Relaxed structures: amorphous SiO2/HfO2 with an oxide layer of 75% Y and 25% Ce

Each slab has the added oxide between SiO2 below and HfO2 above. Learned potentials melted, quenched and relaxed it. DFT then relaxed only its middle, for up to 12 steps.

A slab (Ce2Hf24O109Si24Y6), relaxed in r2SCAN:
165
Lattice="10.5 0 0 0 10.5 0 0 0 30" pbc="T T F"
O 2.996 5.014 5.38
O 5.246 6.572 5.721
O 5.366 3.873 5.781
Si 4.455 5.193 6.083
O 0.257 4.085 6.344
O 7.318 8.254 6.315
Si 1.819 4.564 6.447
O 7.016 1.911 6.52
O 10.146 8.079 6.669
Si 5.887 7.631 6.806
O 3.101 0.407 6.901
Si 5.922 2.995 7.041
O 2.465 3.141 6.969
O 1.563 6.036 7.111
O 4.772 8.794 7.058
Si 8.675 8.676 7.153
O 8.685 10.321 7.202
O 2.119 8.527 7.487
Si 8.118 1.306 7.554
Si 3.167 1.871 7.649
Si 0.922 7.451 7.55
Si 3.418 9.474 7.634
O 9.255 2.443 7.665
O 4.248 5.209 7.741
O 4.739 2.2 7.797
Si 10.026 3.853 7.798
O 6.521 4.073 8.132
O 9.201 5.213 8.198
O 6.17 6.789 8.179
O 8.483 7.932 8.579
Si 5.619 5.339 8.651
O 7.323 1.287 8.968
O 0.644 3.569 8.952
O 0.328 7.123 9.043
O 2.486 1.594 9.104
Si 9.276 6.598 9.097
O 3.622 9.763 9.237
Si 2.653 0.301 10.054
O 5.17 5.476 10.179
O 9.062 3.039 10.289
Si 8.097 1.736 10.362
Si 0.151 3.332 10.498
O 8.656 6.126 10.473
O 1.181 10.201 10.488
O 9.091 0.562 11.016
O 0.736 2.058 11.309
O 6.882 2.291 11.271
O 3.47 0.642 11.4
O 0.477 4.577 11.437
Si 0.179 0.542 11.492
Y 4.077 6.613 11.637
Si 8.316 6.146 12.052
O 7.135 7.192 12.28
O 4.229 8.681 12.339
O 2.087 6.356 12.408
Si 6.881 3.332 12.502
O 7.905 4.581 12.498
Si 3.973 10.244 12.627
O 5.368 3.96 12.681
Si 0.68 5.622 12.666
O 9.776 6.472 12.737
O 0.417 0.025 13.028
O 5.489 0.215 13.05
O 7.154 2.29 13.76
O 4.897 6.37 13.786
O 2.948 0.063 13.871
Y 6.25 8.331 13.862
Si 5.12 4.758 14.067
O 0.716 4.885 14.148
Si 6.235 1.039 14.26
Si 1.358 0.367 14.351
O 3.651 4.542 14.756
O 1.068 1.825 14.906
O 7.138 10.363 14.913
O 7.454 7.098 15.004
O 6.186 4.32 15.167
O 5.056 1.47 15.268
O 4.366 8.39 15.51
Hf 3.626 6.551 15.603
Si 0.667 5.408 15.666
O 1.42 9.945 15.74
O 1.629 6.739 15.864
O 9.652 5.69 16.211
O 9.111 1.9 16.352
Y 7.992 3.87 16.427
Ce 3.738 10.37 16.399
Y 4.439 3.314 16.478
O 9.352 8.93 16.502
Hf 8.155 7.232 16.727
O 1.202 4.37 16.846
Ce 8.193 0.14 16.923
O 2.991 1.754 16.977
Y 0.786 2.073 17.032
O 4.418 5.584 17.075
O 6.483 2.498 17.295
O 6.82 8.73 17.317
O 7.179 5.602 17.565
Y 0.787 8.787 17.678
O 2.745 9.791 18.187
O 10.216 0.221 18.384
O 9.557 3.805 18.411
O 9.625 7.148 18.493
Hf 0.407 5.42 18.649
O 5.191 0.24 18.736
O 4.496 3.617 18.744
O 1.729 6.999 18.831
O 4.555 7.416 18.781
Hf 5.58 5.559 18.859
Hf 6.008 2.16 19.206
Hf 5.994 8.824 19.172
O 7.88 1.582 19.585
O 7.844 9.378 19.749
O 6.84 3.996 19.84
O 6.85 6.989 19.834
O 2.272 1.789 19.858
O 1.64 4.555 19.864
Hf 3.321 0.13 20.109
Hf 9.338 0.239 20.217
Hf 8.752 3.544 20.214
Hf 3.152 7.403 20.247
Hf 3.195 3.498 20.326
Hf 8.737 7.416 20.285
O 4.342 5.489 20.65
O 9.652 5.479 20.57
O 2.188 9.088 20.581
O 4.703 1.92 20.797
O 10.02 2.045 20.826
O 10.031 8.91 20.807
O 4.725 9.004 20.782
O 3.445 0.228 22.414
O 8.696 0.228 22.403
O 3.447 3.706 22.412
O 8.697 3.705 22.404
O 3.459 7.216 22.409
O 8.71 7.216 22.399
O 0.727 0.219 22.61
O 5.974 0.218 22.609
O 0.727 3.712 22.61
O 5.976 3.712 22.608
O 0.737 7.215 22.6
O 5.985 7.216 22.597
Hf 4.858 1.966 22.9
Hf 10.11 1.964 22.893
Hf 4.87 5.465 22.891
Hf 10.123 5.463 22.886
Hf 4.87 8.966 22.893
Hf 10.123 8.965 22.885
Hf 2.2 0.216 24
Hf 7.453 0.217 23.992
Hf 2.202 3.711 23.999
Hf 7.453 3.711 23.992
Hf 2.208 7.214 23.993
Hf 7.46 7.215 23.985
O 1.052 1.964 24.423
O 3.496 1.967 24.381
O 6.305 1.966 24.421
O 8.747 1.966 24.372
O 1.063 5.468 24.417
O 3.504 5.464 24.363
O 6.315 5.469 24.413
O 8.755 5.464 24.355
O 1.062 8.962 24.416
O 3.504 8.967 24.365
O 6.316 8.963 24.415
O 8.755 8.968 24.354

A slab (Ce2Hf24O109Si24Y6), relaxed in r2SCAN:
165
Lattice="10.5 0 0 0 10.5 0 0 0 29" pbc="T T F"
O 10.183 8.895 5.087
O 0.717 1.18 5.31
O 10.373 3.712 5.436
O 9.416 6.224 5.358
O 7.665 4.291 5.707
O 4.187 0.811 5.805
O 5.076 3.48 5.85
Si 0.645 10.102 5.782
Si 9.2 7.764 5.853
O 7.568 8.087 5.907
O 2.205 9.547 5.938
O 2.51 2.918 5.987
Si 9.216 4.729 6.012
Si 0.905 2.618 6.112
O 4.89 8.663 6.26
Si 3.995 2.358 6.379
O 5.842 6.102 6.417
Si 6.223 4.49 6.455
Si 3.746 9.859 6.478
Si 6.169 7.696 6.715
O 10.27 10.38 7.115
O 9.73 7.758 7.388
O 9.373 4.705 7.642
O 0.59 2.769 7.732
O 4.166 2.169 7.999
O 6.368 3.982 7.983
Si 9.988 9.17 8.129
O 3.679 10.112 8.098
O 6.127 0.39 8.28
O 6.428 7.874 8.339
Si 10.389 3.931 8.654
O 0.977 9.071 8.749
Si 4.596 0.791 8.761
O 8.571 9.499 8.806
Si 7.457 0.147 9.193
O 0.928 5.045 9.245
O 8.182 1.581 9.278
Si 5.909 4.255 9.541
O 5.582 5.817 9.681
Si 6.381 7.198 9.804
O 9.771 3.369 10.024
Si 1.636 8.659 10.187
O 4.516 0.835 10.32
O 4.671 3.549 10.344
O 2.063 7.098 10.328
Si 8.35 2.722 10.402
O 7.225 3.861 10.372
O 7.834 7.024 10.526
O 2.747 9.721 10.625
Si 1.418 5.615 10.688
O 6.986 10.303 10.687
O 5.483 8.15 10.765
O 2.41 4.477 11.327
O 0.458 8.939 11.329
Si 3.555 0.311 11.585
Si 3.684 3.483 11.639
Si 6.102 9.358 11.635
O 8.32 2.185 11.906
O 0.3 5.883 11.864
O 3.231 1.923 12.018
O 10.472 0.847 12.337
Ce 8.975 7.316 12.31
O 4.833 10.064 12.413
Si 0.743 9.972 12.596
O 7.207 8.875 12.727
O 4.327 4.105 13.011
O 2.299 10.299 12.981
Si 9.318 1.736 13.082
O 10.425 9.074 13.676
O 9.997 2.988 13.853
O 8.929 6.171 13.944
Y 0.513 4.921 14.127
O 8.56 0.96 14.268
O 5.357 1.309 14.504
Si 3.579 4.281 14.48
O 2.467 3.103 14.599
O 2.731 5.685 14.583
Ce 6.557 9.795 14.797
Y 3.238 1.03 14.852
O 6.014 7.842 14.916
Si 10.228 8.8 15.304
O 8.616 8.628 15.448
O 0.592 7.422 15.498
O 4.679 4.157 15.688
Y 2.697 7.543 15.914
O 3.835 9.532 15.89
Y 9.313 2.293 16.012
Hf 5.92 2.429 16.092
O 0.134 4.249 16.113
Y 7.483 6.784 16.059
O 0.429 10.03 16.09
O 7.672 3.692 16.322
O 7.193 0.797 16.477
O 4.229 1.555 16.854
O 6.609 8.341 17.466
O 2.336 6.117 17.688
O 9.07 6.051 17.838
O 2.19 8.691 17.809
O 9.387 0.849 17.921
Hf 0.506 4.924 17.915
O 6.066 5.831 17.856
Hf 3.889 10.133 17.853
O 2.146 0.73 17.998
O 5.901 3.204 18.03
O 9.375 8.755 18.041
Y 4.032 4.535 18.141
Hf 0.548 9.925 18.25
Hf 7.644 9.92 18.182
Hf 7.6 4.462 18.397
O 5.758 0.167 18.478
O 9.564 3.54 18.472
O 1.872 3.575 18.48
O 4.234 8.399 19.13
Hf 5.944 7.296 19.335
Hf 2.404 7.34 19.433
Hf 9.322 7.34 19.518
Hf 5.72 1.872 19.579
Hf 9.196 1.941 19.619
Hf 2.403 1.976 19.574
O 4.091 3.097 19.767
O 0.544 5.934 19.824
O 7.561 8.446 19.799
O 0.651 8.501 19.78
O 7.487 3.082 19.868
O 4.044 5.977 19.903
O 3.909 0.611 19.983
O 7.686 0.6 19.965
O 0.528 0.895 19.975
O 7.605 5.866 19.979
O 2.311 1.821 21.639
O 5.81 1.818 21.64
O 9.316 1.823 21.641
O 2.309 7.07 21.638
O 5.813 7.067 21.636
O 9.321 7.072 21.639
O 2.307 4.543 21.836
O 5.809 4.54 21.832
O 9.311 4.543 21.832
O 2.312 9.793 21.839
O 5.811 9.79 21.833
O 9.313 9.793 21.838
Hf 0.562 0.408 22.125
Hf 4.06 0.406 22.124
Hf 7.56 0.405 22.125
Hf 0.559 5.66 22.122
Hf 4.058 5.655 22.118
Hf 7.559 5.655 22.12
Hf 2.307 3.07 23.225
Hf 5.807 3.069 23.224
Hf 9.31 3.072 23.225
Hf 2.311 8.319 23.224
Hf 5.811 8.316 23.222
Hf 9.313 8.321 23.227
O 0.56 1.778 23.598
O 4.059 1.773 23.598
O 7.556 1.774 23.596
O 4.059 4.215 23.646
O 7.559 4.216 23.647
O 0.56 7.026 23.598
O 4.062 7.021 23.591
O 7.561 7.024 23.591
O 4.062 9.463 23.649
O 0.556 4.22 23.651
O 0.562 9.469 23.655
O 7.559 9.465 23.65

A slab (Ce2Hf24O109Si24Y6), relaxed in r2SCAN:
165
Lattice="10.5 0 0 0 10.5 0 0 0 29" pbc="T T F"
O 1.71 0.561 5.198
O 2.025 3.406 5.325
O 8.828 3.955 5.636
O 2.77 6.049 5.588
O 9.518 6.581 5.577
O 4.935 7.755 5.701
O 2.35 8.626 5.705
O 10.242 9.147 5.671
Si 1.447 2 5.918
O 10.325 1.927 6.041
Si 1.227 9.735 6.041
O 7.623 1.511 6.146
Si 3.375 7.465 6.156
Si 2.111 4.739 6.301
O 7.717 8.217 6.252
Si 8.882 2.516 6.413
Si 9.522 5.212 6.42
Si 9.323 7.994 6.36
Si 6.15 8.318 6.672
O 0.576 4.932 6.8
O 5.924 9.937 6.764
Si 6.875 0.625 7.312
O 2.175 1.933 7.376
O 3.033 4.495 7.597
O 1.116 10.161 7.63
O 8.635 5.38 7.788
O 3.365 7.484 7.781
O 9.944 7.774 7.866
O 8.842 2.826 8.011
O 5.944 7.46 8.052
O 8.086 10.448 8.157
O 5.98 1.523 8.305
Si 1.67 0.915 8.528
Si 8.258 4.146 8.763
Si 4.543 7.228 8.871
O 6.67 3.954 8.986
O 3.077 0.21 9.157
Si 3.42 4.441 9.182
Si 5.808 2.671 9.432
Ce 0.689 8.371 9.439
O 4.261 3.102 9.483
O 4.35 5.752 9.475
O 0.689 1.219 9.712
Si 8.171 10.05 9.738
O 4.123 8.331 9.974
O 9.026 4.566 10.101
O 6.711 9.445 10.135
O 2.161 4.402 10.226
O 9.388 9.087 10.198
Si 3.396 9.74 10.429
O 8.497 0.848 10.629
O 1.069 6.682 10.569
O 6.385 2.279 10.872
O 1.933 9.467 11.08
Si 1.471 5.344 11.357
O 4.525 10.281 11.477
Si 6.025 9.613 11.6
Si 9.128 4.244 11.659
Si 7.623 1.713 11.786
O 9.137 2.645 11.833
Ce 0.327 0.771 12.091
O 0.071 4.867 12.146
O 6.93 0.232 12.356
O 7.833 4.771 12.477
O 6.185 8.292 12.469
O 1.458 2.134 12.748
O 2.345 5.643 12.69
O 4.961 6.045 12.95
O 3.902 3.606 13.192
O 7.276 2.376 13.301
Si 3.75 5.134 13.498
Si 5.85 7.211 13.674
O 9.454 0.721 13.831
Si 7.491 3.903 13.85
Y 3.367 1.793 14.085
O 1.987 10.491 14.238
O 7.135 6.674 14.424
Y 0.631 5.857 14.533
Y 7.246 0.275 14.553
O 8.862 4.09 14.732
O 4.878 8.011 14.687
O 5.321 1.228 14.774
O 1.723 7.757 14.813
O 6.335 4.085 14.964
O 3.359 5.538 15.056
Si 1.855 9.293 15.3
Y 9.879 2.257 15.413
O 1.012 3.941 15.565
O 9.564 6.716 15.639
O 3.71 2.942 16.018
O 7.658 1.696 16.237
Hf 3.907 7.241 16.229
O 7.776 9.484 16.167
O 0.5 9.613 16.222
Hf 5.67 2.539 16.32
Y 7.593 5.562 16.294
O 3.147 9.214 16.36
Hf 9.324 8.364 16.697
Hf 2.416 4.178 16.911
O 5.622 6.543 17.051
O 10.148 1.613 17.404
O 2.48 6.143 17.405
O 5.436 0.882 17.473
O 2.466 0.939 17.747
O 6.486 3.926 17.768
Hf 7.425 0.247 17.948
O 8.014 7.266 17.874
O 9.25 4.716 18.108
O 0.186 7.611 18.155
Hf 4.015 10.074 18.232
Hf 0.591 10.442 18.175
O 9.205 9.749 18.347
O 4.043 7.978 18.422
O 1.387 3.508 18.456
O 6.174 9.312 18.738
O 4.035 3.402 18.769
Hf 6.011 7.32 18.894
O 2.02 9.285 19.049
Hf 9.379 6.315 19.146
Hf 2.054 7.314 19.06
Y 9.626 2.777 19.15
Hf 2.568 2.143 19.356
O 7.805 1.461 19.471
Hf 5.682 4.107 19.54
O 4.647 5.838 19.738
O 4.039 0.75 19.843
O 0.699 1.174 19.812
O 7.397 5.86 19.832
O 0.764 5.965 19.888
O 2.437 2.22 21.43
O 5.938 2.227 21.436
O 9.431 2.223 21.424
O 2.446 7.468 21.426
O 5.953 7.475 21.43
O 9.436 7.469 21.421
O 2.443 4.941 21.626
O 5.942 4.947 21.632
O 9.441 4.941 21.622
O 2.444 10.193 21.618
O 5.943 10.197 21.625
O 9.439 10.196 21.614
Hf 0.69 0.808 21.903
Hf 4.193 0.811 21.916
Hf 7.69 0.815 21.91
Hf 0.692 6.054 21.907
Hf 4.193 6.059 21.915
Hf 7.695 6.062 21.912
Hf 2.438 3.47 23.018
Hf 5.939 3.477 23.022
Hf 9.438 3.471 23.014
Hf 2.444 8.722 23.008
Hf 5.948 8.724 23.014
Hf 9.443 8.723 23.004
O 0.683 2.174 23.379
O 4.185 2.177 23.392
O 7.691 2.181 23.388
O 0.69 4.617 23.442
O 4.187 4.62 23.446
O 7.692 4.625 23.443
O 0.692 7.426 23.374
O 4.198 7.427 23.384
O 7.702 7.431 23.387
O 0.693 9.868 23.429
O 4.193 9.868 23.438
O 7.695 9.874 23.436

A slab (Ce2Hf24O109Si24Y6), relaxed in r2SCAN:
165
Lattice="10.5 0 0 0 10.5 0 0 0 30" pbc="T T F"
O 8.546 9.016 5.499
O 9.991 1.163 5.696
O 8.214 6.169 5.729
O 1.482 3.083 6.125
O 9.409 3.753 6.142
O 6.736 4.058 6.325
Si 7.879 7.685 6.263
Si 9.007 10.452 6.251
O 2.165 5.665 6.408
O 6.249 7.796 6.418
O 7.59 0.715 6.468
Si 10.462 2.546 6.486
Si 8.198 4.75 6.572
O 4.088 3.887 6.745
O 3.49 7.952 6.712
Si 2.477 4.132 6.893
O 5.176 10.099 6.934
Si 4.969 8.501 7.156
Si 2.273 7.023 7.306
Si 5.566 3.624 7.374
O 0.841 7.789 7.356
Si 6.334 0.602 7.486
O 9.816 9.944 7.576
O 5.664 2.043 7.686
O 8.616 7.689 7.701
O 10.492 2.224 8.068
Si 10.016 8.405 8.077
O 8.33 4.993 8.189
O 2.137 4.033 8.478
O 4.992 8.235 8.745
O 5.89 4.426 8.773
O 2.608 6.528 8.831
O 6.987 0.029 8.851
Si 7.31 4.896 9.453
Si 0.008 2.015 9.661
Si 2.555 5.151 9.674
O 10.138 8.194 9.659
O 9.156 1.198 9.915
O 2.996 9.727 9.891
O 1.348 1.186 10.032
Si 4.165 8.624 10.107
Si 7.787 0.421 10.202
O 7.898 3.682 10.335
O 3.962 4.904 10.497
O 6.627 5.943 10.469
O 10.478 3.282 10.639
O 1.381 5.356 10.748
Si 1.913 10.463 10.906
O 6.793 1.383 11.049
O 8.317 9.613 10.973
O 3.402 7.495 11.098
Si 9.743 8.85 11.086
Si 5.376 5.16 11.268
O 5.287 8.858 11.325
O 0.607 9.65 11.457
Si 7.218 2.862 11.561
Si 0.393 4.452 11.666
O 5.904 3.77 11.93
O 9.605 5.317 12.213
O 2.716 0.289 12.252
Si 4.547 7.703 12.254
O 9.455 7.851 12.29
O 5.299 6.254 12.487
O 8.297 2.645 12.736
O 1.18 3.981 12.971
Si 9.547 6.575 13.259
Si 2.711 0.895 13.777
O 3.859 2.032 13.763
O 4.195 7.963 13.773
O 1.253 1.494 14.187
O 0.394 6.656 14.167
Si 8.255 2.351 14.34
O 8.392 6.667 14.45
O 6.675 2.321 14.733
Y 2.099 8.129 14.663
Hf 0.955 3.37 14.831
O 2.927 10.153 14.817
O 8.68 0.856 14.887
Y 5.972 6.926 14.919
O 9.213 3.513 14.986
Hf 4.724 3.063 15.206
O 5.312 5.014 15.295
O 6.001 9.245 15.696
O 2.722 3.471 15.785
O 0.279 8.575 15.897
Hf 6.92 0.504 16.102
Hf 9.892 6.767 16.155
O 0.478 5.101 16.252
O 4.957 1.488 16.398
O 3.141 7.571 16.43
Y 10.317 0.108 16.584
O 0.26 2.32 16.564
Y 4.092 9.785 16.826
O 7.939 2.186 17.136
Hf 9.348 3.684 17.218
O 8.448 5.616 17.194
O 8.354 9.79 17.165
O 2.3 0.341 17.499
Y 2.06 2.542 17.813
Y 2.301 6.008 17.768
O 6.121 0.28 18.14
O 0.34 7.111 18.207
O 3.316 4.161 18.369
O 5.952 4.04 18.539
O 0.396 3.947 18.633
O 6.542 7.474 18.563
O 0.295 0.465 18.857
Hf 6.825 2.153 18.885
Hf 7.373 9.358 18.936
Hf 7.24 5.574 18.994
O 3.706 9.223 19.058
O 8.392 3.653 19.193
Hf 2.287 0.024 19.51
O 3.451 6.27 19.638
O 8.088 0.816 19.684
O 2.957 1.861 19.768
O 9.049 8.918 19.999
O 8.911 5.996 20.093
Hf 10.386 7.393 20.111
Ce 4.307 3.92 20.19
Ce 4.743 7.678 20.281
Hf 10.021 4.132 20.401
Hf 9.77 0.361 20.537
O 5.894 2.408 20.654
O 6.036 5.702 20.672
O 6.256 9.166 20.691
O 1.044 9.253 20.704
O 0.878 5.682 20.75
O 0.08 2.23 20.864
O 2.685 0.472 22.35
O 7.937 0.474 22.358
O 2.684 3.976 22.352
O 7.934 3.978 22.358
O 2.686 7.475 22.35
O 7.937 7.473 22.357
O 0.158 0.479 22.549
O 5.41 0.481 22.549
O 0.156 3.979 22.547
O 5.409 3.981 22.55
O 0.159 7.478 22.549
O 5.41 7.481 22.551
Hf 1.272 2.23 22.834
Hf 6.524 2.23 22.841
Hf 1.273 5.729 22.835
Hf 6.524 5.73 22.843
Hf 1.274 9.229 22.835
Hf 6.525 9.23 22.842
Hf 3.937 0.478 23.935
Hf 9.189 0.479 23.942
Hf 3.937 3.979 23.936
Hf 9.189 3.978 23.941
Hf 3.937 7.479 23.936
Hf 9.189 7.478 23.941
O 2.642 2.227 24.305
O 7.894 2.23 24.314
O 2.644 5.73 24.306
O 7.894 5.731 24.317
O 2.644 9.227 24.308
O 7.896 9.226 24.316
O 5.083 2.229 24.363
O 10.335 2.23 24.363
O 5.084 5.729 24.364
O 10.337 5.728 24.361
O 5.084 9.231 24.363
O 10.336 9.23 24.361

A slab (Ce2Hf24O109Si24Y6), relaxed in r2SCAN:
165
Lattice="10.5 0 0 0 10.5 0 0 0 29" pbc="T T F"
O 1.194 2.421 5.079
O 9.444 0.815 5.439
O 3.773 2.955 5.504
O 1.853 4.984 5.462
O 1.628 7.661 5.557
O 5.391 8.342 5.713
O 7.312 9.922 5.738
Si 2.246 3.444 5.797
O 3.962 6.274 5.783
O 5.031 0.62 5.853
Si 0.433 1.247 5.901
O 1.341 10.381 5.858
O 9.752 8.802 6.028
Si 2.404 6.354 6.152
O 6.418 5.698 6.284
Si 0.856 8.887 6.295
Si 5.823 9.786 6.327
Si 8.786 10.09 6.291
Si 4.861 2.137 6.412
O 6.269 3.005 6.423
Si 5.295 6.881 6.427
Si 6.443 4.4 7.276
O 0.125 1.775 7.404
O 2.088 3.343 7.396
O 2.34 6.485 7.781
O 1.108 8.76 7.893
O 8.699 10.322 7.906
O 4.353 1.982 7.963
O 5.27 7.155 8.029
O 5.719 9.681 7.955
O 5.158 4.375 8.272
O 7.704 4.504 8.307
Si 0.986 2.712 8.384
Si 1.553 7.498 8.795
Si 5.941 8.342 8.884
O 0.121 3.906 9.032
Si 3.565 1.676 9.325
O 1.938 1.896 9.416
Si 8.58 10.028 9.46
O 0.523 6.51 9.57
O 3.717 0.126 9.668
O 7.27 9.075 9.655
Si 7.535 5.233 9.777
Si 4.949 4.152 9.896
O 7.09 6.793 9.852
O 2.329 8.315 9.972
Si 0.037 5.052 10.187
O 4.948 8.395 10.198
O 9.654 9.047 10.201
O 8.442 0.881 10.338
O 4.334 2.706 10.308
Si 3.622 9.234 10.447
O 8.954 5.283 10.538
O 6.427 4.327 10.564
O 3.949 5.24 10.576
O 0.713 4.545 11.511
Hf 8.168 7.949 11.471
Y 0.818 9.337 11.822
Si 8.535 0.644 11.982
O 3.219 9.515 11.966
Si 3.665 5.437 12.17
O 7.733 9.725 12.275
O 10.065 0.451 12.42
O 2.464 6.476 12.529
O 9.863 7.823 12.544
O 7.8 1.948 12.64
O 4.952 6.274 12.807
O 3.335 4.141 13.045
O 7.463 6.775 12.984
Y 1.307 4.654 13.505
Si 6.315 5.892 13.638
O 6.552 4.25 13.678
Y 3.443 8.133 13.654
Si 7.521 2.893 13.911
O 1.477 8.868 13.894
O 8.899 3.528 14.505
Y 10.26 8.089 14.671
O 6.594 2.081 14.977
O 4.934 8.988 15.018
O 5.958 6.193 15.205
O 0.804 6.179 15.28
O 0.601 0.636 15.436
O 1.13 3.513 15.409
O 3.919 2.366 15.646
O 3.326 6.897 15.721
Y 5.161 0.539 15.839
Y 5.576 3.91 16.009
Hf 2.018 1.92 16.206
O 8.937 8.967 16.273
Si 1.884 6.672 16.419
Ce 9.596 4.026 16.495
Hf 5.119 7.648 16.542
Hf 9.728 0.375 16.745
O 3.03 0.136 16.878
O 7.582 4.153 17.02
O 8.398 1.776 17.113
O 1.381 8.038 17.067
O 5.838 9.559 17.323
O 0.466 2.086 17.543
O 4.515 5.258 17.552
O 1.962 5.601 17.747
O 9.705 6.304 17.658
O 6.685 6.838 17.697
Hf 8.402 7.831 17.915
O 5.683 2.567 17.964
O 2.888 3.031 18.244
O 0.183 9.946 18.233
Si 3.2 4.639 18.379
O 4.281 7.898 18.514
Ce 2.467 9.487 18.538
Hf 7.712 2.743 18.742
O 7.971 9.732 18.766
O 9.442 3.87 18.855
Hf 5.935 9.727 19.294
O 4.175 0.416 19.39
Hf 5.583 6.087 19.382
Hf 0.357 6.361 19.387
Hf 0.478 2.65 19.474
Hf 4.639 2.334 19.584
O 9.225 1.462 19.716
O 9.442 7.846 19.687
O 3.984 4.668 19.82
O 6.555 1.197 19.927
O 6.734 4.467 19.857
O 1.608 7.829 19.922
Hf 9.638 10.016 19.864
O 1.429 0.904 20.011
O 1.29 4.527 19.957
O 6.556 7.882 20.002
O 0.217 2.721 21.59
O 5.467 2.719 21.592
O 0.216 6.222 21.589
O 5.466 6.222 21.59
O 0.216 9.723 21.588
O 5.466 9.72 21.589
O 2.745 2.713 21.786
O 7.995 2.715 21.787
O 2.744 6.212 21.786
O 7.995 6.213 21.788
O 2.744 9.713 21.786
O 7.994 9.713 21.785
Hf 1.631 0.964 22.075
Hf 6.881 0.963 22.074
Hf 1.632 4.463 22.074
Hf 6.882 4.465 22.075
Hf 1.632 7.964 22.072
Hf 6.882 7.964 22.074
Hf 4.217 2.713 23.176
Hf 9.468 2.714 23.176
Hf 4.217 6.213 23.175
Hf 9.468 6.214 23.174
Hf 4.218 9.712 23.174
Hf 9.468 9.713 23.175
O 0.263 0.968 23.548
O 5.513 0.965 23.546
O 0.263 4.469 23.544
O 5.512 4.468 23.547
O 0.263 7.969 23.545
O 5.513 7.968 23.547
O 3.072 0.962 23.6
O 8.322 0.963 23.599
O 3.071 4.462 23.601
O 8.322 4.463 23.603
O 3.072 7.962 23.598
O 8.323 7.963 23.6

A slab (Ce2Hf24O109Si24Y6), relaxed in r2SCAN:
165
Lattice="10.5 0 0 0 10.5 0 0 0 29" pbc="T T F"
O 4.05 3.231 5.086
O 6.595 4.036 5.159
O 1.349 4.02 5.339
O 7.47 6.649 5.349
O 6.12 1.372 5.496
O 5.039 7.69 5.504
O 3.249 5.728 5.569
Si 5.555 2.891 5.671
O 6.96 9.418 5.706
Si 2.902 4.169 5.819
O 9.084 4.483 5.757
Si 7.578 5.099 5.923
Si 6.583 7.89 5.985
O 8.576 0.774 6.177
Si 0.034 3.964 6.323
Si 3.808 7.034 6.333
Si 7.029 0.372 6.432
O 2.605 8.134 6.443
O 0.008 2.388 6.711
O 0.534 10.145 6.675
Si 9.966 0.881 6.987
O 5.448 2.96 7.277
Si 1.488 8.949 7.329
O 2.979 3.756 7.41
O 0.316 5.029 7.515
O 6.995 5.216 7.458
O 6.71 7.757 7.61
O 4.504 6.445 7.707
O 0.514 7.755 7.885
O 6.599 0.377 8.056
Si 4.164 3.02 8.234
Si 6.077 6.374 8.177
O 2.411 9.719 8.414
O 9.461 0.794 8.517
Si 0.559 6.25 8.525
O 3.743 1.508 8.643
Si 2.652 0.5 9.347
O 1.929 6.112 9.41
Si 6.244 0.138 9.597
O 4.76 3.716 9.587
O 9.873 6.027 9.577
O 1.395 1.488 9.66
O 5.244 9.387 9.745
O 6.183 6.305 9.75
O 8.402 3.872 10.006
Si 9.163 0.327 10.052
O 7.664 10.2 10.261
Si 9.713 4.656 10.438
O 5.641 1.401 10.5
O 10.183 9.65 10.488
O 0.608 3.818 10.601
O 3.506 7.701 10.756
O 3.112 10.362 10.763
Si 1.53 2.522 10.912
Si 4.72 2.712 10.88
Si 2.277 6.665 10.913
Si 4.178 9.135 10.961
Y 6.899 4.948 11.091
O 9.127 1.494 11.217
O 3.14 2.659 11.189
O 0.965 7.497 11.362
Si 0.055 8.754 11.789
O 9.248 5.334 11.887
O 5.475 3.475 12.104
O 2.599 5.581 12.06
O 1.105 1.806 12.25
O 9.141 8.083 12.377
O 4.917 9.233 12.372
Si 8.561 1.647 12.725
O 7.16 6.607 12.697
Si 8.782 6.537 12.876
O 0.696 9.625 12.956
Y 6.847 8.876 13.05
O 7.659 0.409 13.229
O 7.927 3.075 13.202
Si 0.8 2.058 13.79
O 9.765 1.449 13.891
O 0.651 3.651 14.026
Hf 5.994 3.368 14.183
Ce 2.225 5.333 14.24
O 9.352 6.194 14.305
O 4.047 3.44 14.537
O 2.111 7.243 14.503
O 1.828 1.297 14.744
Y 1.771 9.375 14.707
O 6.656 4.891 15.167
Y 9.295 4.265 15.273
O 6.905 9.242 15.255
O 3.916 9.821 15.376
Y 8.408 0.4 15.501
O 6.409 1.978 15.535
Y 3.755 1.576 15.768
O 4.771 6.966 15.955
O 0.582 5.253 16.127
O 0.103 9.65 16.163
O 9.971 2.369 16.419
Hf 5.268 8.823 16.401
Hf 5.843 5.596 16.92
O 4.878 3.693 17.274
O 5.035 0.702 17.402
O 2.225 0.628 17.459
O 7.708 0.666 17.509
O 7.577 4.047 17.5
O 6.91 7.258 17.514
O 2.28 3.799 17.552
Hf 0.87 2.241 17.8
Hf 6.343 2.302 17.78
O 1.686 7.484 17.837
Hf 0.872 5.536 17.968
Hf 0.773 9.438 17.973
O 4.451 8.754 18.325
O 9.533 6.08 18.578
O 4.488 5.83 18.658
O 9.515 8.901 18.707
O 10.448 0.722 18.811
O 10.464 3.769 18.798
Ce 3.752 0.461 19.146
Hf 3.63 3.927 19.064
Hf 8.078 7.464 19.059
Hf 8.549 0.258 19.228
Hf 8.576 4.214 19.208
Hf 3.264 7.407 19.166
O 4.959 2.369 19.412
O 7.654 2.261 19.546
O 2.276 2.268 19.652
O 2.155 5.591 19.663
O 2.165 9.251 19.675
O 7.232 9.261 19.724
O 7.283 5.694 19.753
O 3.322 0.481 21.334
O 8.571 0.482 21.327
O 3.32 3.977 21.334
O 8.569 3.979 21.329
O 3.317 7.475 21.328
O 8.567 7.477 21.323
O 0.792 0.48 21.528
O 6.039 0.476 21.524
O 0.79 3.978 21.528
O 6.039 3.976 21.527
O 0.786 7.478 21.517
O 6.037 7.477 21.517
Hf 1.906 2.23 21.818
Hf 7.155 2.227 21.811
Hf 1.903 5.73 21.812
Hf 7.153 5.728 21.806
Hf 1.903 9.227 21.809
Hf 7.153 9.227 21.804
Hf 4.568 0.474 22.919
Hf 9.817 0.477 22.915
Hf 4.567 3.976 22.919
Hf 9.815 3.978 22.917
Hf 4.567 7.475 22.912
Hf 9.815 7.477 22.909
O 0.46 2.228 23.342
O 3.269 2.23 23.298
O 5.712 2.224 23.338
O 8.518 2.23 23.289
O 0.459 5.731 23.336
O 3.268 5.731 23.289
O 5.712 5.728 23.334
O 8.516 5.733 23.285
O 0.461 9.225 23.334
O 3.27 9.226 23.284
O 5.713 9.223 23.334
O 8.519 9.229 23.279
